Relaxed point defects in Mg3NiO4 (Pm-3m)

Each is one defect in a periodic cell, named by the atoms that it adds and removes. Nearby atoms may have rearranged, and its site needn't be the most stable one. Unless it was free, the lattice is the bulk crystal's, which may come from another functional.

One Ni vacancy (Mg36Ni11O48), relaxed in r2SCAN+U:
95
Lattice="-4.2007 8.4014 -4.2007 8.4014 4.2007 -4.2007 -21.0035 -16.8028 4.2007" pbc="T T T"
Mg -4.201 6.314 -6.258
O -2.102 6.304 -6.306
Mg -0.005 6.324 -6.298
Mg -2.114 8.404 -6.254
O 0.009 8.403 -6.322
Mg 2.107 8.407 -6.315
O 4.205 8.392 -6.29
O -12.588 -2.088 -4.203
O -10.453 0.002 -4.196
Ni -8.404 0.003 -4.18
O -6.35 0 -4.198
O -8.406 2.077 -4.196
Mg -6.304 2.103 -4.208
O -4.198 2.086 -4.203
Mg -2.097 2.101 -4.195
O 0.002 2.088 -4.213
Mg 2.099 2.1 -4.193
Ni -8.389 4.212 -4.2
O -6.311 4.19 -4.205
Ni -4.199 4.186 -4.205
O -2.068 4.19 -4.211
Ni -0.004 4.21 -4.173
O 2.078 4.198 -4.209
Ni 4.189 4.198 -4.197
O 6.188 4.201 -4.2
O -4.197 6.184 -4.203
O 0.009 6.279 -4.212
Mg 2.101 6.301 -4.201
Mg -2.149 6.351 -4.203
O 0.002 0.002 -2.361
O -8.402 0.003 -2.226
O -18.894 -6.298 -2.098
Mg -16.801 -6.287 -2.15
O -14.706 -6.297 -2.098
Mg -12.608 -6.296 -2.107
O -10.501 -6.298 -2.099
Mg -14.718 -4.2 -2.149
O -12.593 -4.202 -2.078
Mg -10.514 -4.203 -2.099
Mg -6.281 -4.206 -2.106
O -4.203 -4.191 -2.079
O -14.706 -2.107 -2.098
Mg -12.607 -2.105 -2.112
O -10.494 -2.103 -2.1
Mg -8.401 -2.1 -2.1
O -6.308 -2.098 -2.1
Mg -4.194 -2.095 -2.089
O -2.095 -2.093 -2.102
O -12.598 -0.009 -2.122
Mg -10.521 0.006 -2.095
Mg -6.288 0.003 -2.102
O -4.209 0.002 -2.123
Mg -2.084 0 -2.051
O -6.301 2.098 -2.102
Mg -4.194 2.096 -2.094
O -2.095 2.097 -2.102
Mg -0.001 2.087 -2.051
O 2.092 2.098 -2.102
Mg 4.201 2.101 -2.1
Mg -2.1 4.201 -2.1
O -8.399 -4.203 -1.975
O -16.803 -4.202 -1.84
Mg -14.653 -10.551 0.002
O -16.81 -10.479 0.011
Mg -10.55 -10.549 0.001
O -12.604 -10.384 0.002
O -22.989 -8.401 -0.001
Ni -20.99 -8.399 -0.003
O -18.88 -8.398 0.008
Ni -16.797 -8.41 -0.027
O -14.733 -8.39 0.01
Ni -12.602 -8.386 0.005
O -10.491 -8.39 0.004
Ni -8.413 -8.412 0
Mg -18.901 -6.3 -0.007
O -16.803 -6.288 0.013
Mg -14.705 -6.301 -0.005
O -12.604 -6.287 0.002
Mg -10.498 -6.303 0.008
O -8.396 -6.278 -0.004
Mg -6.3 -6.301 0
Ni -12.601 -4.201 0
O -10.451 -4.2 -0.003
Ni -8.398 -4.203 -0.021
O -6.349 -4.202 -0.005
O -4.214 -2.113 0.003
Mg -2.05 -2.052 -0.001
O -21.006 -12.592 2.089
Mg -18.908 -12.607 2.114
O -16.811 -12.603 2.121
Mg -14.687 -12.604 2.053
Mg -16.797 -10.524 2.097
O -14.7 -10.504 2.105
Mg -12.601 -10.514 2.057
Mg -10.501 -8.401 2.1
